Relaxed surfaces of O9N27Zr32 (R-3m)

Miller indices refer to the conventional cell with roughly a = 6.5 Å, c = 68.5 Å. A slab's termination, or an adsorbate's site, needn't be the most stable one. Unless it was free, the lattice is the bulk crystal's, which may come from another functional.

A (0001) slab (27 N, 9 O and 32 Zr atoms), relaxed in r2SCAN:
68
Lattice="6.4797 0 0 -3.2399 5.6116 0 0 0 35.6468" pbc="T T F"
O 0 1.87 7.486
O 3.24 1.871 7.486
O -1.62 4.676 7.486
O 1.62 4.676 7.486
Zr 0 0 8.456
Zr 3.24 0 8.452
Zr -1.62 2.806 8.452
Zr 1.62 2.806 8.452
N 1.62 0.935 9.712
N 4.86 0.935 9.712
N 0 3.741 9.712
N 3.24 3.741 9.712
Zr 0 1.872 11.158
Zr 3.24 1.871 11.158
Zr -1.619 4.676 11.158
Zr 1.619 4.676 11.158
N 1.62 0.936 12.562
N 4.859 0.936 12.562
N 0 3.741 12.565
N 3.24 3.741 12.562
Zr 0 0 13.826
Zr 3.24 0.004 13.846
Zr 1.624 2.804 13.846
Zr 4.856 2.804 13.846
N 3.24 1.871 15.114
N 0 1.854 15.154
N -1.634 4.685 15.154
N 1.634 4.685 15.154
Zr 1.684 0.972 16.477
Zr 4.796 0.972 16.477
Zr 0 3.741 16.513
Zr 3.24 3.667 16.477
O 0 0 17.823
N 3.24 0 17.823
N -1.62 2.806 17.823
N 1.62 2.806 17.823
Zr 3.24 1.871 19.134
Zr 0 1.945 19.17
Zr -1.556 4.639 19.17
Zr 1.556 4.639 19.17
N 1.606 0.927 20.493
N 4.874 0.927 20.493
N 0 3.741 20.533
N 3.24 3.757 20.493
Zr 0 0 21.821
Zr -1.616 2.808 21.801
Zr 1.616 2.808 21.801
Zr 0 5.608 21.801
N 0 1.871 23.084
N 3.24 1.871 23.082
N -1.62 4.676 23.084
N 1.62 4.676 23.084
Zr 1.621 0.936 24.489
Zr 4.859 0.936 24.489
Zr 0 3.741 24.489
Zr 3.24 3.74 24.489
N 0 1.871 25.935
N 3.24 1.871 25.934
N -1.62 4.676 25.935
N 1.62 4.676 25.935
Zr 0 0 27.191
Zr 3.24 0 27.195
Zr -1.62 2.806 27.195
Zr 1.62 2.806 27.195
O 1.62 0.935 28.161
O 4.86 0.935 28.161
O 0 3.741 28.161
O 3.24 3.741 28.161
